Relaxed surfaces of CeMnFeB6 (Pbam)

Miller indices refer to the conventional cell with roughly a = 8.9 Å, b = 11.2 Å, c = 3.3 Å. A slab's termination, or an adsorbate's site, needn't be the most stable one. Unless it was free, the lattice is the bulk crystal's, which may come from another functional.

A (231) slab (120 B, 20 Ce, 20 Fe and 20 Mn atoms, net moment 84.2 μB), relaxed in r2SCAN:
180
Lattice="11.1739 0 0 -4.857 13.867 0 0 0 25.7555" pbc="T T F"
B 2.452 4.134 8.02
B 1.527 5.437 8.033
B 5.982 6.689 8.049
Ce 7.793 8.896 8.032
B 1.752 12.245 8.004
Ce 4.352 13.431 7.969
B 9.794 2.204 8.067
Fe 0.414 3.58 8.119
Mn 3.805 6.193 8.147
B 5.078 8.064 8.16
B -0.603 8.903 8.209
B 2.886 11.04 8.172
Fe 0.935 10.376 8.312
B 7.936 4.6 8.368
B 5.341 1.082 8.471
Ce 2.7 1.593 8.532
Ce -0.87 6.255 8.497
B -2.542 11.386 8.457
B -4.208 13.609 8.463
B -0.054 1.345 8.642
Mn 7.403 2.407 8.623
B -1.221 10.4 8.621
B 9.347 3.668 8.687
B 7.496 6.194 8.679
Mn -0.32 12.736 8.699
B 1.705 13.862 8.721
B 3.914 3.919 8.829
Fe 5.954 4.718 8.941
B 1.738 6.859 8.929
B 5.064 2.661 9.022
B 0.767 8.285 8.982
B -2.765 12.908 9.04
Mn 3.088 8.9 9.098
B 5.361 9.556 9.058
B 4.368 10.952 9.102
Fe 6.637 11.598 9.058
B 0.446 2.479 9.954
B -0.597 3.897 10.011
B 7.656 0.576 10.073
B 4.093 5.134 10.132
B -0.249 10.823 10.076
Fe 9.489 1.939 10.214
Mn 1.723 4.66 10.177
B 3.031 6.638 10.2
B 8.425 7.226 10.222
Fe -1.129 8.776 10.34
B 0.956 9.508 10.259
B 6.024 3.107 10.439
B 6.572 9.798 10.35
B 4.922 12.036 10.412
B -1.697 13.434 10.425
Ce 5.736 7.272 10.532
Ce 2.235 11.894 10.517
Mn 5.27 0.796 10.736
B 7.902 8.768 10.836
Mn -2.504 11.139 10.763
B 7.359 2.051 10.949
Ce 8.225 4.617 10.942
B 4.166 13.7 10.854
Ce 0.546 0.023 10.974
Fe 3.871 3.112 11.021
B -0.436 12.358 10.986
B 1.778 2.365 11.07
B 5.488 4.647 11.104
B -0.341 5.254 11.134
B -1.36 6.721 11.174
Fe 4.479 9.945 11.172
B 6.31 11.266 11.233
B 2.946 1.099 11.263
Mn 0.97 7.287 11.255
B 3.29 7.984 11.348
B 2.289 9.36 11.385
B 9.521 0.903 12.185
B 8.532 2.294 12.232
B -2.297 9.23 12.2
Mn -0.346 3.033 12.317
B 2.003 3.601 12.254
B 0.959 5.08 12.328
B 0.613 12.87 12.341
Fe 7.365 0.332 12.364
B -1.118 7.943 12.385
Fe 7.953 7.169 12.516
B 3.93 1.552 12.599
B 6.301 5.594 12.551
B 4.464 8.202 12.63
Ce 0.107 10.288 12.64
B 2.845 10.427 12.643
B -3.815 11.804 12.633
Ce 3.586 5.701 12.657
Mn 6.583 9.497 12.887
Mn -1.726 13.074 12.869
B 5.25 0.501 13.125
Ce 6.128 3.003 13.099
B -2.502 10.767 13.123
B 2.012 12.144 13.112
Ce 4.75 12.283 13.115
Fe 1.761 1.534 13.239
B 3.413 3.11 13.204
B 5.784 7.152 13.156
B 10.832 0.761 13.37
B 8.755 3.624 13.427
Mn -1.113 5.671 13.439
Fe 2.349 8.372 13.392
B 4.244 9.701 13.415
B 7.711 5.103 13.502
B 1.182 6.41 13.524
B 0.193 7.801 13.57
B -4.019 13.341 13.556
B 6.424 0.72 14.408
B 2.568 13.211 14.37
Mn 8.744 1.417 14.501
B 6.768 7.605 14.492
B -1.453 11.305 14.523
B -0.1 1.983 14.581
B -1.119 3.45 14.621
Fe 0.378 12.626 14.584
B 4.226 4.057 14.652
Fe 5.843 5.592 14.735
B 7.936 6.339 14.685
Ce 1.489 4.087 14.814
B 2.355 6.653 14.807
Ce -2.005 8.68 14.781
B 5.293 10.213 14.769
B 0.691 8.871 14.902
B -3.045 13.803 14.92
Mn 4.444 7.908 15.02
Mn -3.813 11.432 14.992
Ce 3.978 1.431 15.223
Ce 2.622 10.677 15.239
B 3.69 5.597 15.316
B 6.554 9.137 15.331
B -0.065 10.535 15.344
B -1.715 12.773 15.405
Fe 5.986 13.795 15.415
B 1.289 1.478 15.533
Fe 0.225 6.765 15.542
B 3.901 13.063 15.497
B 6.683 2.066 15.556
B 5.621 3.57 15.623
Mn 7.991 4.044 15.579
B -0.863 4.806 15.745
B 2.058 8.128 15.683
B 5.106 11.748 15.68
B -1.905 6.225 15.802
B 4.65 6.043 16.734
B 7.622 9.663 16.716
Fe -1.78 10.973 16.697
B 0.489 11.619 16.653
B -0.504 13.015 16.698
Mn 1.769 13.671 16.657
B 8.947 0.419 16.774
B 7.976 1.845 16.826
Fe 3.76 3.986 16.815
B 5.8 4.785 16.927
B 3.152 8.709 17.034
B 2.218 2.51 17.076
B 0.367 5.036 17.068
Mn 2.311 6.297 17.132
B -1.405 7.359 17.113
Mn 5.177 9.835 17.056
B 6.078 12.171 17.135
Ce 7.014 7.111 17.223
Ce -0.59 2.449 17.258
B 4.373 7.622 17.284
B -2.109 8.962 17.293
B -3.775 11.185 17.298
B 1.778 4.104 17.388
Fe 3.922 12.195 17.443
B 5.46 13.668 17.546
B 4.636 0.64 17.595
Mn 5.909 2.511 17.608
Fe 9.3 5.124 17.637
B 1.971 11.531 17.584
B 3.732 2.015 17.706
B 8.187 3.267 17.722
B 7.262 4.57 17.736
B -0.08 6.5 17.688
Ce -2.936 13.675 17.723
Ce 0.505 9.14 17.786
B 3.105 10.326 17.751

A (041) slab (120 B, 20 Ce, 20 Fe and 20 Mn atoms, net moment 88.1 μB), relaxed in r2SCAN:
180
Lattice="8.8204 0 0 0 17.7354 0 0 0 25.7444" pbc="T T F"
Ce 7.219 7.737 7.94
Ce 6.012 16.605 7.94
B 6.577 5.036 7.957
B 6.654 13.904 7.957
B 7.7 0.907 8.084
B 8.201 5.21 8.084
B 5.53 9.774 8.084
B 5.03 14.078 8.084
Fe 7.528 3.158 8.151
Fe 5.703 12.026 8.151
B 4.588 1.051 8.468
B 3.623 5.708 8.518
B 8.643 9.919 8.468
B 0.788 14.576 8.518
B 1.839 1.088 8.556
B 6.192 1.46 8.559
Ce 1.615 3.906 8.634
B 2.571 9.956 8.556
B 7.039 10.328 8.559
Ce 2.796 12.774 8.634
Mn 4.92 3.631 8.676
B 5.241 5.952 8.665
Mn 3.91 8.117 8.7
Mn 8.31 12.499 8.676
B 7.99 14.82 8.665
Mn 0.5 16.984 8.7
B 0.216 1.558 8.784
B 4.194 10.426 8.784
B 0.486 6.297 9.024
B 3.924 15.164 9.024
B 3.289 1.84 9.069
B 2.217 6.456 9.101
Fe 1.225 8.506 9.113
B 1.121 10.707 9.069
B 2.193 15.324 9.101
Fe 3.186 17.373 9.113
B 6.534 2.499 9.989
B 5.537 7.124 10.05
B 6.697 11.366 9.989
B 7.694 15.992 10.05
B 8.345 2.613 10.095
B 4.886 11.481 10.095
Fe 7.546 0.526 10.23
Fe 5.685 9.393 10.23
B 8.656 7.337 10.32
B 4.575 16.205 10.32
Ce 7.223 5.108 10.44
Ce 6.007 13.976 10.44
B 3.562 2.998 10.457
B 2.581 7.451 10.55
B 0.848 11.865 10.457
B 1.83 16.319 10.55
B 7.011 7.714 10.749
B 6.22 16.582 10.749
Mn 4.864 0.925 10.762
Mn 3.919 5.411 10.784
Mn 8.367 9.792 10.762
Mn 0.491 14.279 10.784
B 5.221 3.292 10.96
B 4.263 7.799 11
B 8.009 12.16 10.96
B 0.147 16.666 11
Ce 1.607 1.229 11.084
Ce 2.803 10.097 11.084
Fe 1.247 5.79 11.162
Fe 3.164 14.658 11.162
B 0.514 3.655 11.267
B 1.096 8.039 11.287
B 3.896 12.523 11.267
B 3.314 16.906 11.287
B 2.255 3.784 11.356
B 2.155 12.652 11.356
B 6.69 8.745 12.117
B 6.541 17.612 12.117
B 4.924 8.843 12.241
B 8.306 17.711 12.241
B 5.512 4.411 12.328
B 7.719 13.278 12.328
Fe 5.688 6.713 12.374
Fe 7.543 15.58 12.374
Ce 7.228 2.42 12.535
Ce 6.002 11.287 12.535
B 8.669 4.662 12.571
B 4.561 13.53 12.571
B 3.585 0.301 12.665
B 2.584 4.833 12.696
B 0.826 9.169 12.665
B 1.826 13.701 12.696
Mn 8.326 7.117 12.842
Mn 4.905 15.985 12.842
Mn 3.916 2.729 12.902
Mn 0.495 11.597 12.902
B 6.995 5.014 13.048
B 6.236 13.882 13.048
B 5.236 0.678 13.079
B 7.995 9.546 13.079
B 4.259 5.184 13.173
Ce 2.818 7.427 13.21
B 0.151 14.052 13.173
Ce 1.592 16.295 13.21
Fe 1.277 3.134 13.37
B 1.101 5.436 13.417
Fe 3.133 12.002 13.37
B 3.309 14.304 13.417
B 0.514 1.003 13.504
B 3.896 9.871 13.504
B 2.28 1.102 13.627
B 2.131 9.97 13.627
B 6.665 6.063 14.388
B 6.566 14.93 14.388
B 5.506 1.808 14.458
B 4.924 6.192 14.478
B 7.725 10.676 14.458
B 8.306 15.059 14.478
Fe 5.657 4.057 14.582
Fe 7.574 12.925 14.582
B 8.674 2.048 14.745
Ce 6.017 8.617 14.661
B 4.557 10.916 14.745
Ce 7.213 17.485 14.661
B 0.811 6.555 14.785
B 3.599 15.423 14.785
Mn 3.957 0.055 14.982
B 2.6 2.133 14.996
Mn 8.33 4.436 14.96
Mn 0.453 8.922 14.982
B 1.81 11 14.996
Mn 4.901 13.303 14.96
B 6.991 2.396 15.195
B 6.24 11.264 15.195
Ce 2.813 4.739 15.304
B 7.973 6.849 15.288
Ce 1.597 13.607 15.304
B 5.258 15.717 15.288
B 4.246 2.51 15.425
B 0.165 11.377 15.425
Fe 1.275 0.453 15.514
Fe 3.135 9.321 15.514
B 3.935 7.234 15.649
B 0.475 16.102 15.649
B 1.127 2.723 15.695
B 3.284 11.59 15.695
B 2.124 7.348 15.755
B 2.286 16.216 15.755
Fe 5.635 1.341 16.631
B 6.627 3.39 16.643
Fe 7.596 10.209 16.631
B 6.604 12.258 16.643
B 4.896 3.55 16.721
B 7.7 8.007 16.675
B 8.334 12.418 16.721
B 5.531 16.875 16.675
Mn 8.321 1.73 17.045
B 4.626 8.288 16.96
Mn 4.91 10.598 17.045
B 8.604 17.156 16.96
B 0.831 3.895 17.08
Ce 6.025 5.941 17.11
Mn 0.51 6.216 17.068
B 3.579 12.762 17.08
Ce 7.206 14.808 17.11
Mn 3.9 15.084 17.068
B 8.033 4.139 17.226
B 1.782 8.387 17.185
B 6.25 8.758 17.189
B 5.198 13.007 17.226
B 2.629 17.255 17.185
B 6.981 17.626 17.189
B 0.177 8.796 17.276
B 4.233 17.663 17.276
Fe 3.118 6.689 17.593
Fe 1.292 15.556 17.593
B 1.12 0.072 17.66
B 3.791 4.637 17.661
B 3.29 8.94 17.66
B 0.62 13.505 17.661
Ce 2.808 2.11 17.804
B 2.167 4.811 17.788
Ce 1.602 10.977 17.804
B 2.243 13.678 17.788

A (311) slab (120 B, 20 Ce, 20 Fe and 20 Mn atoms, net moment 84.2 μB), relaxed in r2SCAN:
180
Lattice="11.751 0 0 -3.0033 13.2157 0 0 0 25.8936" pbc="T T F"
Ce 2.472 4.039 8.034
B 0.899 6.348 8.042
B -0.588 10.445 8.015
B 1.63 1.445 8.092
B 0.909 10.992 8.103
Ce 7.804 6.038 8.247
B 2.449 6.822 8.231
Mn 0.997 8.603 8.166
B 7.384 8.746 8.231
Fe -0.562 12.571 8.157
B 10.452 0.441 8.389
B 5.899 8.101 8.352
Ce 8.668 11.017 8.443
B 4.797 12.126 8.43
B 4.604 2.5 8.519
B 10.146 4.818 8.459
Fe 5.795 10.175 8.454
Mn 11.106 2.583 8.62
B 7.314 3.497 8.629
Ce 2.361 13.055 8.616
B 0.4 0.521 8.655
B 3.175 1.503 8.729
B 0.025 4.994 8.684
Mn 8.432 1.312 8.808
B -1.24 9.091 8.783
B 8.971 3.679 8.898
Fe -1.03 6.875 8.888
B 6.351 12.408 8.872
B 8.963 8.381 9.012
B 2.188 10.397 9.045
B 6.192 2.359 9.052
B 3.82 10.949 9.149
Fe 5.392 4.36 9.184
B 3.764 6.113 9.184
B 5.36 6.707 9.245
Mn 3.772 8.516 9.242
B 2.992 0.248 10.047
B -1.668 12.886 9.969
B 0.59 3.955 10.092
B -0.153 8.616 10.127
Fe 1.424 1.867 10.243
Mn 0.056 11.016 10.224
B 6.5 11.203 10.239
B 9.505 2.707 10.342
B 1.584 9.202 10.27
B 9.133 7.225 10.379
B 4.914 10.4 10.414
B 6.736 1.362 10.455
B 3.631 4.89 10.483
B 6.28 5.898 10.543
Ce 1.422 6.44 10.55
Fe 4.79 12.601 10.572
Mn 10.092 5.031 10.715
Ce 6.847 8.475 10.728
Ce 10.703 0.264 10.91
B -0.522 2.911 10.907
Mn 7.388 3.769 10.88
B 2.123 3.864 10.924
Fe -2.057 9.382 10.977
B 8.323 1.544 11.101
Ce 4.313 2.296 11.052
B 7.967 6.077 11.111
B -1.026 7.419 11.051
B -2.183 11.604 11.05
B 1.171 12.818 11.224
B 5.856 0.155 11.344
B 5.185 4.828 11.335
Fe 4.344 6.887 11.287
B 8.02 10.832 11.255
Mn 2.722 10.974 11.39
B 2.776 8.56 11.452
B 4.386 9.146 11.535
B 0.36 2.099 12.184
Mn 2.032 0.237 12.338
B 1.972 2.678 12.251
B -1.099 11.032 12.257
B 8.478 0.387 12.41
Fe 0.407 4.328 12.379
B -0.476 6.432 12.395
B 0.6 11.606 12.398
B 8.506 5.118 12.501
B 8.16 9.703 12.634
B 3.92 12.797 12.568
Fe 6.763 1.819 12.72
B 5.72 3.835 12.706
B 2.659 7.353 12.711
Ce 0.441 8.908 12.696
B 5.282 8.353 12.825
Ce 5.827 10.94 12.839
Mn 9.09 7.47 12.86
Mn 6.403 6.186 13.033
Ce 9.667 2.717 13.055
B 10.212 5.304 13.069
Ce 3.301 4.749 13.198
B 1.083 6.304 13.182
B -1.978 9.821 13.188
Fe 8.731 11.837 13.174
B -0.178 0.86 13.326
B 7.333 3.954 13.259
B 6.988 8.539 13.392
B 10.019 0.054 13.484
B 3.142 2.05 13.496
B 4.218 7.224 13.498
Fe 3.335 9.329 13.515
Mn 4.713 0.204 13.556
B 4.842 2.625 13.637
B 1.77 10.979 13.642
B 3.382 11.558 13.71
B -0.644 4.511 14.358
B 0.966 5.096 14.441
B 0.889 0.286 14.549
Mn 1.02 2.682 14.504
B 7.473 2.825 14.639
Fe -0.601 6.77 14.607
B -1.443 8.829 14.559
B 2.571 0.838 14.67
B 5.925 2.052 14.843
B 4.768 6.238 14.842
B 7.527 7.579 14.783
Ce -0.571 11.361 14.842
B 7.17 12.112 14.793
Fe 5.799 4.274 14.917
Ce 7.793 0.177 14.984
B 1.619 9.793 14.97
Mn 8.106 9.887 15.014
B 4.264 10.745 14.986
Ce 8.646 5.182 15.165
Mn 5.402 8.626 15.179
Fe 10.703 1.056 15.322
Ce 2.32 7.217 15.344
B 9.213 7.759 15.35
B 0.111 8.766 15.41
B 8.757 12.295 15.438
B 10.58 3.256 15.48
B 6.36 6.432 15.514
B 2.158 4.455 15.623
B 5.988 10.95 15.552
B 8.994 2.454 15.654
Mn 3.686 2.641 15.67
Fe 2.318 11.789 15.651
B 3.753 0.193 15.846
B 3.896 5.04 15.767
B 3.152 9.702 15.801
B 5.41 0.77 15.925
B 10.133 6.95 16.648
B -0.078 2.707 16.745
Mn -0.029 5.14 16.652
B -0.021 7.544 16.71
Fe -1.65 9.297 16.71
B 1.554 3.259 16.848
B -2.45 11.298 16.841
B 6.53 5.276 16.882
B 9.142 1.248 17.022
Fe 4.772 6.781 17.006
B 6.522 9.978 16.996
B 4.982 4.565 17.11
Mn 7.061 12.345 17.086
B 3.717 8.662 17.21
B 0.567 12.153 17.164
B 3.342 13.136 17.239
Ce 1.381 0.602 17.278
B 8.18 10.16 17.264
Mn 4.387 11.074 17.273
Fe 9.699 3.481 17.44
B 5.347 8.838 17.434
B -0.862 11.157 17.375
B 8.044 0 17.504
B 10.696 1.531 17.464
Ce 6.825 2.639 17.451
B 9.594 5.556 17.541
Ce 7.689 7.619 17.647
Fe 4.304 1.086 17.737
B 8.109 4.911 17.663
Mn 2.745 5.054 17.728
B 1.293 6.835 17.662
B 2.833 2.665 17.791
B 2.112 12.212 17.802
B 4.33 3.212 17.878
B 2.843 7.308 17.851
Ce 1.27 9.617 17.86

A (111) slab (96 B, 16 Ce, 16 Fe and 16 Mn atoms, net moment 67.7 μB), relaxed in r2SCAN:
144
Lattice="9.4638 0 0 1.243 11.6851 0 0 0 27.7073" pbc="T T F"
Ce 1.561 9.847 7.838
B 9.676 7.464 7.941
B 8.296 4.964 8.149
B 8.256 8.392 8.14
B 1.655 1.462 8.219
B 9.695 5.814 8.168
B 8.182 6.674 8.166
Ce 5.694 5.709 8.336
B 6.618 9.554 8.436
B 5.359 10.821 8.433
B 3.202 2.106 8.591
B 4.362 0.877 8.728
Fe 1.901 6.741 8.701
Fe 9.376 0.995 8.843
B 8.235 9.878 8.822
Mn 7.577 3.146 8.993
B 3.835 3.653 9.257
B 3.128 5.281 9.34
Mn 4.642 9.06 9.275
B 5.817 1.711 9.415
Ce 1.212 3.585 9.508
Mn 2.431 0.079 9.639
B 9.274 11.101 9.554
B 7.405 1.045 9.789
B 5.503 3.356 9.778
Fe 7.047 8.004 9.798
B 3.641 6.838 9.879
B 2.601 8.197 9.853
Mn 8.503 5.793 10.198
B 1.455 11.057 10.273
B 2.71 9.804 10.378
Ce 6.766 11.091 10.509
B 8.597 2.007 10.641
B 6.723 4.414 10.625
Fe 4.012 1.978 10.731
B 5.152 7.23 10.651
B 0.541 0.988 10.893
Ce 9.679 8.766 10.904
Fe 1.721 6.223 10.972
B 6.489 6.152 10.971
B 8.337 3.724 11.074
B 4.254 10.133 11.23
B 5.468 8.8 11.326
B 2.083 1.371 11.601
Ce 4.317 4.856 11.598
B 3.269 0.134 11.795
Fe 8.145 0.101 11.76
Mn 6.494 2.361 11.779
B 9.585 4.769 11.817
B 7.697 7.131 11.761
B 7.111 8.769 11.957
Mn 3.297 8.108 12.106
B 9.258 6.436 12.183
B 2.694 2.847 12.269
B 1.76 4.456 12.361
B 4.66 0.874 12.539
Mn 2.408 10.901 12.521
B 8.08 10.203 12.703
B 6.217 0.151 12.942
B 4.338 2.524 12.86
Mn 7.394 4.955 12.885
B 1.199 7.204 12.916
Fe 5.769 7.194 12.879
Ce 9.621 2.453 13.019
B 2.372 5.97 13.066
B 9.719 10.177 13.318
B 1.475 8.874 13.467
Ce 5.497 10.139 13.578
Fe 2.798 1.122 13.731
B 7.41 1.132 13.654
B 5.578 3.572 13.652
B 3.924 6.352 13.797
B 8.788 0.086 13.91
Fe 9.914 5.316 13.976
B 7.135 2.866 14.055
B 5.303 5.306 14.053
Ce 8.458 7.984 14.129
B 3.016 9.249 14.24
B 4.236 7.946 14.389
B 0.876 0.468 14.642
Ce 3.091 3.985 14.688
Mn 5.318 1.483 14.822
B 8.375 3.914 14.847
B 6.495 6.287 14.765
B 3.292 10.919 14.791
Fe 8.187 10.929 14.828
B 5.875 7.92 15.004
B 8.053 5.564 15.169
Mn 2.084 7.222 15.186
B 1.489 1.982 15.346
B 0.555 3.591 15.438
B 3.455 0.002 15.525
Mn 1.194 10.015 15.602
B 6.844 9.354 15.751
B 3.127 1.669 15.89
Mn 6.218 4.077 15.929
Fe 4.567 6.337 15.947
B 9.444 6.304 15.913
B 6.259 10.992 15.946
Ce 8.395 1.582 16.109
B 1.166 5.067 16.106
B 8.487 9.323 16.381
B 9.702 7.99 16.478
B 4.375 2.714 16.633
Fe 1.528 0.215 16.735
B 6.223 0.286 16.736
B 2.707 5.45 16.814
Ce 4.276 9.357 16.803
Fe 8.7 4.46 16.976
B 5.989 2.024 17.082
B 4.116 4.43 17.067
B 8.803 10.893 17.056
Ce 7.19 7.032 17.199
B 1.781 8.319 17.329
B 3.036 7.066 17.434
Mn 4.21 0.645 17.509
B 10.315 11.285 17.828
B 7.209 3.082 17.929
B 5.308 5.393 17.919
B 1.89 9.926 17.854
Fe 6.909 10.119 17.909
Mn 0.818 6.359 18.068
Ce 2.036 2.853 18.199
B 4.681 7.022 18.153
B 6.896 4.727 18.292
B 9.584 1.157 18.368
Mn 9.313 9.063 18.432
B 8.877 2.785 18.451
Mn 5.135 3.292 18.715
Fe 3.336 5.443 18.865
B 5.72 8.245 18.885
B 8.351 5.561 18.979
Fe 2.59 11.382 19.006
B 9.51 4.332 19.116
B 8.597 7.302 19.274
B 7.337 8.569 19.271
Ce 7.019 0.729 19.372
B 3.017 0.624 19.54
B 1.594 4.976 19.489
B 5.774 11.449 19.541
B 4.416 1.473 19.558
B 5.699 9.731 19.567
B 4.28 10.659 19.767
Ce 2.931 8.276 19.869
